Relaxed structures from a DFT study of these cases:
- Mg on Ga's site with added H near the interface of amorphous SiO2 on amorphous InGaZnO4 (model 2)
- Mg on Ga's site near the interface of amorphous SiO2 on amorphous InGaZnO4 (model 2)

They can include metastable forms and reference structures, such as a clean host or a free molecule. Learned potentials proposed many of the starting structures, and made any amorphous part.

A periodic cell (Ga19HIn20MgO150Si35Zn20, charge +1, net moment 1 μB), relaxed in r2SCAN:
246
Lattice="11 0 0 0 11 0 0 0 26.7144" pbc="T T T"
In 8.303 5.672 0.037
O 1.313 6.982 0.054
O 3.537 9.11 0.142
In 10.99 9.074 0.068
Zn 8.936 1.098 0.222
O 6.933 1.358 0.187
O 7.199 3.879 0.546
Zn 10.621 3.406 0.571
O 6.714 6.883 0.705
O 6.835 9.444 0.926
O 9.733 10.541 1.004
Zn 5.876 0.085 1.093
Ga 2.525 10.552 1.103
Zn 2.747 7.652 1.283
O 9.851 7.802 1.315
Zn 2.249 2.634 1.658
Zn 0.009 6.27 1.675
O 3.995 6.3 1.732
O 9.454 2.362 1.765
O 1.461 9.173 1.808
O 4.178 0.06 1.861
O 0.878 4.164 1.924
O 9.098 5.34 2.041
O 1.547 0.898 2.091
In 8.573 9.198 2.265
Zn 10.488 0.766 2.462
In 7.911 3.485 2.632
In 5.787 6.717 2.584
O 3.372 3.36 2.979
O 1.398 6.771 2.983
In 2.897 5.338 3.266
O 6.567 2.069 3.389
O 7.513 7.702 3.434
Ga 4.49 10.268 3.546
O 8.906 10.842 3.55
O 6.825 5.148 3.631
Ga 1.505 8.527 3.639
O 3.438 8.768 3.725
O 6.306 10.237 3.738
In 0.158 3.668 3.825
Ga 8.652 6.083 3.766
Zn 4.74 2.425 3.928
Zn 1.864 0.749 4.101
O 0.2 1.688 4.288
Ga 7.317 0.701 4.421
O 9.24 4.128 4.402
O 4.479 6.34 4.433
O 3.756 0.677 4.512
O 0.85 10.006 4.591
O 9.916 6.909 4.758
O 1.595 4.665 5.138
Zn 6.892 8.737 5.09
Zn 10.051 0.141 5.157
Ga 5.794 5.227 5.286
O 4.602 3.719 5.505
Ga 3.679 7.785 5.458
O 8.59 1.401 5.645
O 1.753 7.81 5.572
O 4.984 9.108 5.932
O 6.641 6.831 6.145
O 8.257 9.645 6.139
O 6.119 0.965 6.206
Ga 2.85 3.686 6.179
In 0.238 6.363 6.222
In 9.056 3.291 6.416
O 7.102 4.326 6.356
Ga 1.082 9.503 6.458
In 4.213 0.178 6.562
O 2.527 1.875 6.581
O 10.992 0.012 6.902
Zn 6.104 2.76 7.021
O 3.93 6.777 7.047
Zn 7.798 0.436 7.297
O 9.536 5.299 7.293
Ga 7.758 5.878 7.286
O 2.658 9.94 7.314
Zn 5.526 7.86 7.436
Ga 0.885 1.498 7.451
O 10.886 3.034 7.46
O 10.863 8.366 7.493
Ga 9.055 8.892 7.574
O 2.862 4.207 7.945
O 7.918 2.345 8.099
O 1.078 6.117 8.254
Ga 3.019 6.044 8.442
O 8.207 7.444 8.395
O 5.055 3.299 8.483
O 4.391 0.622 8.721
Zn 10.984 4.52 8.747
Zn 3.249 2.407 8.777
O 8.379 10.164 8.793
O 6.963 5.381 9.098
O 5.413 8.707 9.086
O 1.528 1.453 9.197
H 6.285 6.074 9.213
In 3.554 9.709 9.227
Ga 0.624 7.879 9.266
O 2.525 7.847 9.586
Ga 8.331 2.784 9.821
Ga 8.714 6.223 9.835
O 4.218 5.862 9.863
O 0.421 9.65 10.051
Zn 9.732 10.626 10.133
O 9.323 4.431 10.16
In 7.084 8.979 10.231
Mg 5.35 4.263 10.264
O 10.321 7.09 10.299
O 9.657 1.583 10.359
Ga 0.439 1.997 10.556
In 5.035 1.21 10.692
O 3.807 2.909 10.712
O 6.753 2.766 10.803
O 0.869 3.812 10.805
Ga 3.635 7.085 11.158
O 7.799 7.091 11.199
O 3.562 10.568 11.216
O 6.306 10.714 11.179
Ga 2.566 3.904 11.604
O 8.708 9.651 11.574
In 1.528 10.128 11.735
Zn 10.403 4.659 11.956
O 5.185 7.875 12.015
O 0.9 1.124 12.098
O 2.789 5.676 12.153
In 9.655 7.922 12.312
O 2.549 8.226 12.314
O 5.456 4.771 12.374
Zn 6.827 3.423 12.738
In 6.661 6.459 12.846
In 7.478 10.942 12.799
O 10.691 6.257 12.941
In 4.179 9.446 13.054
Zn 1.459 6.811 13.223
O 0.179 9.197 13.239
O 2.664 3.357 13.346
O 6.215 1.76 13.423
O 8.132 4.714 13.483
O 10.332 3.391 13.607
In 1.005 2.113 13.903
O 8.092 7.721 13.884
O 2.402 10.46 13.859
O 8.96 0.559 13.952
In 3.858 4.997 13.968
O 5.653 10.467 14.132
Si 1.065 9.794 14.477
Si 9.184 4.057 14.575
O 5.435 6.329 14.563
Si 5.612 1.003 14.742
O 2.412 6.352 14.972
O 0.204 0.026 15.124
O 4.16 1.547 15.179
Si 9.57 10.923 15.28
O 8.27 3.013 15.428
Si 8.139 8.12 15.461
O 4.011 8.317 15.551
O 1.349 8.673 15.591
O 9.075 9.421 15.562
O 1.684 2.538 15.725
O 9.893 4.955 15.745
Si 5.321 7.359 15.811
Si 2.542 7.646 15.948
O 6.59 8.325 15.938
O 6.604 1.114 16.017
Si 3.217 2.491 16.108
O 3.994 4.019 16.079
Si 7.972 1.844 16.506
O 8.707 7.062 16.507
O 9.202 0.806 16.566
O 5.041 6.354 17.047
Si 9.446 5.762 17.086
Si 4.688 4.809 17.385
O 2.541 7.476 17.541
O 3.229 1.999 17.633
O 6.016 4.03 17.772
O 7.885 2.356 18.024
O 8.435 4.935 18.026
O 10.631 6.236 18.078
O 0.804 0.79 18.357
Si 7.422 3.803 18.541
O 3.679 4.77 18.623
Si 2.076 1.777 18.744
Si 2.613 7.899 19.106
O 1.434 3.172 19.244
O 9.908 9.79 19.209
O 3.022 9.442 19.349
Si 10.905 0.063 19.515
Si 10.897 6.559 19.657
O 1.188 7.519 19.743
O 2.956 1.062 19.906
O 3.707 7.032 19.9
O 7.313 3.792 20.141
Si 3.816 5.443 20.103
O 9.977 1.148 20.309
O 0.124 5.142 20.433
O 9.736 7.439 20.385
Si 2.612 10.579 20.445
Si 1.269 4.002 20.624
Si 9.337 9.002 20.558
O 1.014 10.504 20.57
O 5.249 5.227 20.748
O 7.749 9.045 20.938
O 2.648 4.779 20.989
Si 6.477 4.418 21.379
Si 9.425 0.601 21.744
O 1.008 2.903 21.785
O 9.871 9.994 21.788
O 7.803 0.533 21.852
O 3.262 10.427 21.887
O 7.378 5.445 22.207
Si 7.294 10.004 22.199
O 5.862 3.237 22.288
O 5.708 9.832 22.323
O 10.046 1.539 22.901
Si 4.427 10.553 22.975
Si 0.468 2.275 23.162
O 8.819 7.388 23.349
O 4.879 1.05 23.369
O 9.641 4.985 23.408
Si 8.267 5.863 23.483
Si 5.301 2.576 23.627
O 7.916 9.742 23.687
O 1.368 1.2 24.007
O 3.936 3.291 24.199
O 0.477 3.466 24.248
O 3.858 9.841 24.304
O 0.949 5.994 24.375
Si 8.903 8.646 24.366
Si 10.78 4.881 24.519
O 6.438 2.751 24.785
O 10.354 9.118 24.831
O 7.519 5.603 24.864
O 3.197 7.318 24.935
Si 4.004 8.66 25.379
Si 2.072 6.299 25.498
O 5.59 8.345 25.46
Si 1.156 1.228 25.627
Si 3.451 3.442 25.726
O 8.181 8.172 25.773
O 2.783 4.887 25.965
O 10.205 4.888 26.067
O 10.719 1.765 26.155
O 1.503 10.776 26.249
O 2.322 2.322 26.254
Si 6.33 2.814 26.404
Si 6.766 8.248 26.535
O 4.723 3.07 26.701

A periodic cell (Ga19HIn20MgO150Si35Zn20, charge +2), relaxed in r2SCAN:
246
Lattice="11 0 0 0 11 0 0 0 26.7144" pbc="T T T"
In 8.328 5.668 0.027
O 1.339 6.973 0.068
In 0.011 9.069 0.053
O 3.579 9.127 0.142
Zn 8.956 1.099 0.211
O 6.953 1.355 0.194
O 7.225 3.874 0.544
Zn 10.647 3.404 0.57
O 6.737 6.877 0.697
O 6.837 9.433 0.928
O 9.748 10.536 0.992
Zn 5.87 0.071 1.054
Ga 2.546 10.548 1.099
Zn 2.787 7.664 1.262
O 9.887 7.799 1.316
Zn 2.265 2.619 1.641
Zn 0.042 6.262 1.662
O 4.016 6.307 1.729
O 9.49 2.361 1.781
O 1.496 9.159 1.81
O 4.192 0.073 1.879
O 0.905 4.156 1.943
O 9.125 5.34 2.047
O 1.551 0.886 2.094
In 8.592 9.19 2.236
Zn 10.501 0.749 2.452
In 7.936 3.491 2.617
In 5.817 6.715 2.571
O 3.384 3.341 2.97
O 1.397 6.747 3.023
In 2.909 5.322 3.231
O 6.6 2.068 3.382
O 7.546 7.701 3.424
O 8.93 10.832 3.536
O 6.853 5.15 3.624
Ga 1.531 8.509 3.633
Ga 4.503 10.276 3.561
O 3.463 8.764 3.732
In 0.169 3.625 3.825
Ga 8.687 6.085 3.766
O 6.318 10.243 3.773
Zn 4.766 2.395 3.876
Zn 1.862 0.702 4.077
O 0.222 1.659 4.338
Ga 7.362 0.698 4.387
O 9.26 4.115 4.415
O 4.491 6.321 4.426
O 3.744 0.677 4.543
O 0.869 9.972 4.599
O 9.921 6.889 4.817
Zn 6.938 8.733 5.076
Zn 10.046 0.091 5.166
O 1.637 4.614 5.168
Ga 5.819 5.231 5.262
Ga 3.712 7.772 5.445
O 4.643 3.683 5.456
O 1.79 7.797 5.604
O 8.585 1.374 5.661
O 4.997 9.116 5.936
Ga 2.916 3.642 6.129
O 6.67 6.851 6.123
O 8.301 9.638 6.127
In 0.287 6.305 6.221
O 6.095 0.998 6.262
In 9.017 3.282 6.415
O 7.086 4.339 6.367
Ga 1.122 9.466 6.466
In 4.24 0.143 6.575
O 2.537 1.917 6.731
O 10.995 10.95 6.905
Zn 6.018 2.804 7.029
O 3.986 6.784 7.043
Zn 7.761 0.445 7.307
O 9.53 5.29 7.331
Ga 7.766 5.893 7.276
Zn 5.571 7.886 7.423
O 2.665 9.978 7.365
Ga 0.821 1.466 7.458
O 10.83 2.993 7.477
O 10.9 8.32 7.536
Ga 9.086 8.892 7.569
O 3.354 4.181 7.957
O 7.817 2.377 8.102
O 1.206 5.864 8.134
O 4.754 3.72 8.27
O 8.198 7.463 8.4
Ga 3.039 6.191 8.464
O 4.437 0.672 8.773
Zn 3.159 2.207 8.827
Zn 10.919 4.5 8.762
O 8.386 10.17 8.777
O 6.938 5.388 9.084
O 5.407 8.71 9.087
O 1.414 1.397 9.228
H 6.275 6.095 9.197
Ga 0.585 7.987 9.32
In 3.579 9.731 9.267
O 2.462 7.857 9.521
Ga 8.268 2.802 9.816
Ga 8.701 6.222 9.825
O 4.206 5.934 9.889
O 0.374 9.694 10.11
Mg 5.302 4.31 10.248
O 9.284 4.427 10.17
In 7.097 8.982 10.208
Zn 9.681 10.661 10.162
O 10.344 7.044 10.269
O 9.58 1.605 10.39
Ga 0.362 2.005 10.59
O 3.78 2.925 10.626
In 5.036 1.226 10.811
O 6.672 2.812 10.764
O 0.842 3.807 10.797
Ga 3.631 7.078 11.227
O 7.792 7.088 11.193
O 6.337 10.722 11.152
O 3.557 10.571 11.251
Ga 2.543 3.894 11.587
O 8.697 9.632 11.575
In 1.514 10.162 11.77
Zn 10.368 4.654 11.954
O 0.859 1.14 12.123
O 5.161 7.876 12.073
O 2.76 5.659 12.166
In 9.638 7.916 12.322
O 2.509 8.221 12.292
O 5.424 4.78 12.358
Zn 6.797 3.43 12.727
In 7.446 10.877 12.823
O 10.665 6.252 12.933
In 6.654 6.451 12.852
In 4.128 9.4 13.144
Zn 1.429 6.795 13.236
O 0.152 9.198 13.244
O 2.677 3.318 13.313
O 6.13 1.757 13.35
O 8.11 4.71 13.464
O 10.313 3.398 13.599
In 0.985 2.132 13.924
O 8.075 7.726 13.885
O 2.366 10.448 13.878
O 8.917 0.541 13.957
In 3.841 4.974 13.978
O 5.621 10.477 14.127
Si 1.02 9.788 14.495
Si 9.168 4.07 14.569
O 5.426 6.305 14.566
Si 5.567 1.024 14.711
O 2.388 6.339 14.969
O 0.169 0.027 15.135
O 4.116 1.557 15.159
Si 9.533 10.917 15.293
O 8.26 3.024 15.422
Si 8.112 8.114 15.47
O 3.981 8.312 15.486
O 1.313 8.653 15.589
O 9.06 9.407 15.576
O 1.669 2.591 15.729
O 9.881 4.982 15.722
Si 5.296 7.359 15.793
Si 2.517 7.638 15.942
O 6.555 8.34 15.913
O 6.571 1.153 15.968
Si 3.201 2.505 16.116
O 3.992 4.024 16.082
Si 7.938 1.856 16.497
O 8.642 7.041 16.517
O 9.156 0.805 16.567
O 4.992 6.384 17.039
Si 9.443 5.767 17.083
Si 4.684 4.83 17.387
O 2.551 7.498 17.531
O 3.22 1.993 17.629
O 6.042 4.095 17.743
O 7.832 2.349 18.016
O 8.486 4.899 18.039
O 10.632 6.274 18.052
O 0.801 0.796 18.358
Si 7.422 3.81 18.54
O 3.692 4.763 18.634
Si 2.073 1.781 18.752
Si 2.619 7.91 19.103
O 1.437 3.179 19.243
O 9.906 9.8 19.206
O 3.03 9.451 19.346
Si 10.906 0.068 19.519
Si 10.898 6.573 19.641
O 1.192 7.527 19.73
O 2.957 1.069 19.91
O 3.713 7.036 19.888
O 7.298 3.798 20.135
Si 3.818 5.45 20.113
O 9.982 1.154 20.316
O 0.119 5.15 20.407
O 9.737 7.446 20.374
Si 2.616 10.584 20.445
Si 1.264 4.014 20.619
Si 9.339 9.008 20.555
O 1.018 10.505 20.568
O 5.245 5.239 20.77
O 7.752 9.05 20.938
O 2.639 4.795 20.99
Si 6.479 4.425 21.383
Si 9.431 0.603 21.75
O 1.001 2.92 21.786
O 9.876 9.996 21.788
O 7.809 0.537 21.861
O 3.267 10.43 21.887
O 7.396 5.442 22.205
Si 7.301 10.006 22.2
O 5.874 3.238 22.291
O 5.716 9.832 22.326
O 10.056 1.536 22.91
Si 4.434 10.555 22.971
Si 0.477 2.278 23.161
O 8.838 7.387 23.348
O 4.886 1.05 23.372
O 9.66 4.984 23.415
Si 8.285 5.863 23.479
Si 5.316 2.573 23.626
O 7.924 9.74 23.69
O 1.382 1.201 24.005
O 3.954 3.293 24.205
O 0.492 3.461 24.26
O 3.867 9.843 24.302
O 0.971 5.992 24.384
Si 8.921 8.648 24.359
Si 10.8 4.879 24.522
O 6.454 2.745 24.786
O 10.373 9.121 24.822
O 7.535 5.604 24.862
O 3.217 7.317 24.953
O 5.612 8.342 25.449
Si 4.027 8.664 25.372
Si 2.095 6.291 25.505
Si 1.174 1.224 25.622
Si 3.472 3.437 25.73
O 8.208 8.177 25.778
O 2.801 4.88 25.981
O 10.231 4.89 26.076
O 10.741 1.76 26.165
O 2.343 2.313 26.261
O 1.52 10.771 26.25
Si 6.35 2.81 26.402
Si 6.785 8.242 26.524
O 4.743 3.065 26.709

A periodic cell (Ga19HIn20MgO150Si35Zn20), relaxed in r2SCAN:
246
Lattice="11 0 0 0 11 0 0 0 26.7144" pbc="T T T"
O 1.296 6.981 0.036
In 8.302 5.714 0.06
O 3.486 9.076 0.145
In 10.984 9.054 0.068
Zn 8.935 1.079 0.226
O 6.942 1.371 0.181
O 7.187 3.899 0.534
Zn 10.605 3.4 0.572
O 6.694 6.914 0.723
O 6.837 9.482 0.935
O 9.729 10.519 1.009
Ga 2.513 10.536 1.106
Zn 5.953 0.168 1.267
Zn 2.713 7.625 1.302
O 9.801 7.757 1.262
Zn 2.244 2.614 1.676
O 3.97 6.266 1.723
Zn 10.977 6.257 1.697
O 4.171 0.031 1.844
O 9.441 2.348 1.765
O 1.421 9.169 1.808
O 0.865 4.149 1.922
O 9.076 5.316 2.047
O 1.54 0.884 2.09
In 8.559 9.164 2.269
Zn 10.476 0.738 2.467
In 7.873 3.456 2.611
In 5.751 6.682 2.594
O 1.394 6.772 2.946
O 3.402 3.346 2.956
O 6.527 1.99 3.278
In 2.865 5.307 3.263
O 7.482 7.666 3.437
Ga 4.455 10.23 3.524
O 6.783 5.103 3.635
Ga 1.471 8.518 3.643
O 8.879 10.797 3.557
O 3.405 8.736 3.713
O 6.277 10.211 3.69
In 0.092 3.661 3.808
Ga 8.608 6.04 3.776
Zn 4.733 2.396 3.959
Zn 1.842 0.759 4.128
O 0.162 1.677 4.25
Ga 7.272 0.683 4.422
O 9.171 4.101 4.394
O 4.447 6.309 4.434
O 3.737 0.644 4.481
O 0.815 10.006 4.584
O 9.931 6.891 4.665
O 1.554 4.65 5.067
Zn 6.855 8.712 5.071
Zn 10.035 0.153 5.157
Ga 5.754 5.181 5.301
O 4.553 3.695 5.523
Ga 3.643 7.758 5.456
O 8.569 1.374 5.62
O 1.712 7.799 5.552
O 4.976 9.059 5.912
O 6.101 1.003 6.076
Ga 2.782 3.667 6.147
O 6.632 6.77 6.129
In 0.178 6.377 6.199
O 8.159 9.628 6.183
In 9.015 3.238 6.419
O 7.024 4.259 6.412
In 4.204 0.169 6.523
O 2.488 1.846 6.481
Ga 1.035 9.512 6.454
O 10.974 0.032 6.905
Zn 6.054 2.708 7.135
O 3.887 6.78 7.051
O 9.495 5.25 7.2
Zn 7.702 0.401 7.291
Ga 7.716 5.815 7.307
O 2.62 9.934 7.277
Ga 0.91 1.498 7.447
O 10.871 3.008 7.428
Zn 5.534 7.818 7.412
O 10.792 8.393 7.462
Ga 8.975 8.873 7.611
O 2.649 4.28 7.856
O 7.962 2.28 8.113
O 0.963 6.173 8.226
Ga 2.925 6.061 8.429
O 8.221 7.355 8.376
O 4.86 0.091 8.508
O 5.092 2.833 8.728
Zn 10.964 4.521 8.657
O 8.277 10.114 8.845
Zn 3.145 2.761 8.911
O 6.892 5.362 9.134
In 3.617 9.542 9.119
O 1.611 1.533 9.172
H 6.283 6.118 9.249
Ga 0.576 7.898 9.237
O 5.402 8.329 9.196
O 2.481 7.787 9.53
Ga 8.402 2.779 9.818
O 4.089 5.726 9.87
Ga 8.724 6.227 9.856
O 0.375 9.663 10.026
O 9.375 4.449 10.106
Zn 9.681 10.623 10.122
In 5.149 1.256 10.236
O 9.738 1.579 10.322
Mg 5.375 4.2 10.253
O 10.304 7.137 10.318
In 6.973 8.951 10.353
Ga 0.508 2.024 10.556
O 3.808 2.901 10.826
O 6.896 2.718 10.886
O 0.923 3.834 10.854
O 3.506 10.631 10.958
Ga 3.709 7.064 11.136
O 7.838 7.079 11.235
O 6.11 10.705 11.29
O 8.64 9.698 11.608
In 1.563 10.155 11.649
Ga 2.621 3.966 11.67
Zn 10.5 4.723 11.963
O 5.29 7.907 11.951
O 0.923 1.137 12.095
O 2.828 5.745 12.216
O 2.682 8.308 12.211
In 9.667 7.967 12.316
O 5.476 4.809 12.392
In 4.333 9.671 12.742
In 7.465 0.113 12.757
Zn 6.833 3.452 12.755
O 10.76 6.326 12.934
In 6.7 6.467 12.888
Zn 1.519 6.972 13.198
O 0.305 9.159 13.229
O 2.665 3.442 13.426
O 8.145 4.757 13.51
O 6.294 1.824 13.55
O 10.359 3.441 13.616
O 2.503 10.514 13.75
O 9.024 0.629 13.879
In 1.028 2.149 13.891
O 8.15 7.706 13.913
In 3.865 5.08 14.018
O 5.685 10.497 14.143
Si 1.19 9.86 14.423
Si 9.199 4.085 14.581
O 5.443 6.408 14.588
Si 5.66 1.008 14.808
O 0.272 0.086 15.016
O 2.451 6.492 14.973
O 4.209 1.554 15.249
Si 9.636 10.985 15.199
O 8.279 3.031 15.42
Si 8.225 8.161 15.469
O 9.122 9.493 15.489
O 1.481 8.84 15.631
O 1.697 2.512 15.739
O 9.891 4.965 15.777
O 4.104 8.367 15.77
Si 5.389 7.384 15.886
Si 2.605 7.741 16
O 6.693 8.308 16.007
O 6.662 1.091 16.088
Si 3.229 2.504 16.123
O 3.992 4.044 16.097
O 9.292 0.853 16.508
Si 8.035 1.86 16.505
O 8.901 7.18 16.532
Si 9.456 5.793 17.105
O 5.156 6.313 17.089
Si 4.708 4.793 17.41
O 2.491 7.462 17.582
O 3.229 2.039 17.662
O 5.976 3.923 17.828
O 8.001 2.41 18.017
O 8.317 5.04 17.972
O 10.63 6.146 18.16
O 0.8 0.799 18.369
Si 7.43 3.821 18.534
O 3.67 4.796 18.627
Si 2.07 1.792 18.755
Si 2.592 7.894 19.138
O 9.906 9.786 19.218
O 1.418 3.18 19.269
O 3.003 9.439 19.374
Si 10.898 0.067 19.519
Si 10.894 6.539 19.716
O 1.173 7.515 19.795
O 2.946 1.066 19.915
O 3.692 7.036 19.938
O 7.356 3.814 20.142
Si 3.82 5.445 20.112
O 9.961 1.147 20.31
O 9.722 7.434 20.411
O 0.135 5.141 20.524
Si 2.599 10.586 20.458
Si 9.329 9 20.566
O 1.001 10.516 20.585
Si 1.281 3.995 20.66
O 5.266 5.223 20.727
O 7.737 9.05 20.936
O 2.671 4.76 21.01
Si 6.488 4.416 21.372
Si 9.412 0.601 21.745
O 7.788 0.537 21.846
O 1.025 2.881 21.805
O 9.857 9.995 21.795
O 3.247 10.437 21.901
O 7.361 5.445 22.227
Si 7.278 10.007 22.197
O 5.86 3.23 22.272
O 5.692 9.832 22.322
O 10.032 1.539 22.901
Si 4.415 10.553 22.986
Si 0.458 2.264 23.175
O 4.879 1.05 23.369
O 9.626 4.991 23.415
O 8.797 7.396 23.355
Si 8.253 5.869 23.5
Si 5.301 2.578 23.619
O 7.901 9.753 23.684
O 1.355 1.189 24.015
O 3.934 3.292 24.191
O 0.454 3.46 24.253
O 3.843 9.843 24.312
O 0.94 5.984 24.365
Si 8.88 8.654 24.373
Si 10.765 4.879 24.526
O 6.44 2.758 24.772
O 10.334 9.119 24.832
O 7.514 5.615 24.885
O 3.189 7.311 24.915
Si 3.981 8.656 25.388
Si 2.063 6.297 25.488
O 5.569 8.36 25.478
Si 1.151 1.22 25.637
Si 3.446 3.437 25.721
O 8.148 8.193 25.773
O 2.775 4.883 25.952
O 10.191 4.888 26.07
O 10.712 1.757 26.158
O 2.318 2.318 26.248
O 1.496 10.767 26.247
Si 6.333 2.821 26.394
Si 6.742 8.283 26.556
O 4.723 3.069 26.686

A periodic cell (Ga19HIn20MgO150Si35Zn20), relaxed in r2SCAN:
246
Lattice="11 0 0 0 11 0 0 0 26.7144" pbc="T T T"
In 8.335 5.79 0.067
In 0.003 9.039 0.085
Zn 8.994 1.148 0.245
O 6.971 1.438 0.218
O 3.506 9.076 0.167
O 7.212 3.951 0.516
Zn 10.676 3.521 0.602
O 6.665 6.94 0.751
O 6.829 9.526 0.9
O 9.749 10.554 1.017
Ga 2.547 10.547 1.136
Zn 5.982 0.227 1.31
Zn 2.644 7.596 1.266
O 9.726 7.809 1.299
Zn 2.288 2.585 1.71
O 9.513 2.416 1.802
O 3.923 6.269 1.76
O 1.424 9.2 1.829
O 4.197 0.057 1.884
O 0.95 4.114 2.012
O 9.004 5.333 2.093
O 1.608 0.873 2.179
Zn 10.666 6.516 2.337
In 8.491 9.219 2.252
Zn 10.565 0.73 2.439
In 7.838 3.43 2.552
In 5.69 6.676 2.61
O 1.429 6.85 2.948
O 3.463 3.341 2.963
In 2.774 5.264 3.224
O 6.552 1.949 3.272
O 7.429 7.618 3.471
O 6.676 5.058 3.644
O 6.313 10.203 3.615
Ga 4.481 10.25 3.559
O 8.884 10.777 3.573
Ga 1.551 8.6 3.653
O 3.453 8.74 3.745
In 10.97 3.613 3.77
Ga 8.443 5.95 3.856
Zn 4.752 2.34 3.953
O 0.109 1.647 4.224
Zn 1.886 0.867 4.301
Ga 7.32 0.657 4.422
O 9.052 4.051 4.402
O 10.014 6.712 4.428
O 3.811 0.618 4.596
O 4.315 6.234 4.564
O 0.851 10.037 4.627
Zn 6.857 8.748 4.998
Zn 10.079 0.116 5.136
O 1.453 4.662 5.053
Ga 5.69 5.086 5.317
O 4.527 3.598 5.511
Ga 3.644 7.761 5.492
O 1.702 7.805 5.563
O 8.626 1.313 5.662
O 5.052 9.019 5.856
Ga 2.731 3.654 6.042
O 6.217 0.859 6.054
In 0.173 6.331 6.122
O 2.22 1.895 6.24
O 6.558 6.585 6.211
O 8.189 9.491 6.159
In 8.963 3.194 6.424
O 6.957 4.114 6.431
Ga 1.021 9.496 6.474
In 4.345 0.132 6.657
O 10.917 10.972 6.958
Zn 6.061 2.582 7.135
O 9.438 5.243 7.122
Zn 7.783 0.304 7.285
O 3.756 7.251 7.336
O 2.598 10.034 7.276
Ga 0.836 1.48 7.414
Zn 5.696 7.911 7.36
O 10.771 8.29 7.427
O 10.778 2.977 7.488
Ga 7.59 5.634 7.464
Ga 8.94 8.714 7.603
O 2.945 4.357 7.727
O 4.629 1.845 8.151
O 7.867 2.204 8.172
O 0.961 6.073 8.176
O 8.118 7.265 8.4
Ga 2.908 6.059 8.468
O 5.192 10.323 8.484
Zn 10.807 4.553 8.609
Zn 3.099 2.824 8.818
O 8.29 10.016 8.809
In 3.534 9.159 8.937
O 1.657 1.542 9.089
O 7.107 5.006 9.226
Ga 0.485 7.766 9.222
O 5.532 7.933 9.29
H 5.358 6.997 9.55
O 2.36 7.607 9.69
Ga 8.485 2.753 9.817
O 4.154 5.779 9.908
Ga 8.588 6.089 9.911
In 4.918 0.846 10.011
O 0.396 9.551 9.953
Zn 9.748 10.563 10.01
O 9.843 1.503 10.185
O 9.516 4.364 10.179
O 10.194 7.052 10.277
Mg 5.535 4.413 10.376
In 7.03 8.958 10.366
Ga 0.571 2 10.498
O 4.09 2.947 10.55
O 3.469 10.402 10.769
O 1.104 3.752 10.889
O 7.257 2.378 11.142
Ga 3.64 6.994 11.298
O 7.807 7.083 11.268
O 6.043 10.628 11.309
O 8.669 9.758 11.54
Ga 2.831 3.824 11.615
In 1.557 10.051 11.592
Zn 10.627 4.683 11.937
O 0.998 1.073 12.007
O 5.237 7.827 12.009
O 2.85 5.604 12.28
In 9.646 7.964 12.284
O 2.657 8.246 12.327
In 7.592 0.54 12.366
O 5.569 4.762 12.366
In 4.365 9.637 12.766
Zn 6.898 3.427 12.864
O 10.772 6.317 12.883
In 6.719 6.453 12.939
O 0.268 9.159 13.169
O 2.898 3.221 13.334
Zn 1.502 6.896 13.285
O 8.213 4.76 13.502
O 6.238 1.795 13.563
O 10.454 3.441 13.619
O 2.479 10.52 13.675
O 9.021 0.666 13.776
In 1.109 2.069 13.817
O 8.188 7.664 13.909
In 3.861 4.969 14.081
O 5.589 10.431 14.211
Si 1.177 9.843 14.355
Si 9.271 4.085 14.568
O 5.446 6.296 14.614
Si 5.663 0.927 14.814
O 0.262 0.071 14.943
O 2.443 6.405 15.014
Si 9.61 0.01 15.094
O 4.229 1.494 15.323
O 8.304 3.042 15.374
Si 8.243 8.165 15.449
O 9.083 9.529 15.421
O 1.494 8.793 15.533
O 1.726 2.536 15.659
O 4.111 8.293 15.74
O 9.925 4.972 15.782
Si 5.394 7.315 15.888
Si 2.604 7.705 15.986
O 6.705 8.226 15.991
O 6.698 1.077 16.073
Si 3.23 2.454 16.134
O 3.996 4.001 16.117
O 9.324 0.875 16.423
Si 8.059 1.869 16.464
O 8.982 7.226 16.514
Si 9.461 5.811 17.096
O 5.146 6.276 17.113
Si 4.703 4.754 17.433
O 2.461 7.497 17.574
O 3.157 2.024 17.676
O 5.965 3.878 17.851
O 8.266 5.078 17.908
O 8.049 2.438 17.976
O 10.603 6.122 18.198
O 0.75 0.805 18.4
Si 7.443 3.829 18.512
O 3.652 4.768 18.636
Si 2.02 1.794 18.789
Si 2.57 7.902 19.138
O 1.385 3.19 19.297
O 9.859 9.794 19.258
O 2.99 9.442 19.394
Si 10.862 0.064 19.555
Si 10.875 6.543 19.745
O 1.152 7.525 19.795
O 2.903 1.068 19.945
O 3.671 7.027 19.918
O 7.385 3.846 20.125
Si 3.814 5.44 20.112
O 9.947 1.15 20.362
O 9.704 7.439 20.442
Si 2.571 10.582 20.481
O 0.135 5.159 20.567
Si 9.303 9.002 20.61
O 0.974 10.494 20.599
Si 1.274 4.004 20.691
O 5.275 5.236 20.7
O 2.676 4.757 21.026
O 7.713 9.057 20.986
Si 6.505 4.444 21.355
Si 9.409 0.601 21.801
O 1.023 2.885 21.83
O 9.842 9.992 21.841
O 7.786 0.547 21.906
O 3.215 10.431 21.928
O 7.363 5.48 22.219
Si 7.256 10.022 22.243
O 5.876 3.268 22.267
O 5.668 9.877 22.351
O 10.046 1.534 22.951
Si 4.388 10.604 23.004
Si 0.466 2.28 23.21
O 4.825 1.119 23.332
O 9.619 4.995 23.409
O 8.81 7.406 23.377
Si 8.252 5.879 23.506
Si 5.291 2.629 23.612
O 7.865 9.746 23.73
O 1.378 1.225 24.055
O 3.947 3.374 24.198
O 0.46 3.491 24.268
O 0.936 6.017 24.311
Si 8.869 8.66 24.402
O 3.852 9.932 24.364
Si 10.765 4.911 24.518
O 6.438 2.758 24.767
O 3.21 7.372 24.835
O 7.518 5.62 24.893
O 10.307 9.157 24.868
Si 2.055 6.39 25.42
Si 3.984 8.697 25.389
O 5.57 8.377 25.462
Si 1.191 1.277 25.679
Si 3.456 3.533 25.73
O 8.142 8.159 25.798
O 2.764 4.977 25.938
O 10.195 4.935 26.06
O 10.763 1.831 26.214
O 2.353 2.389 26.271
O 1.528 10.825 26.294
Si 6.347 2.871 26.386
O 1.298 7.154 26.627
Si 6.722 8.294 26.559
O 4.745 3.167 26.685
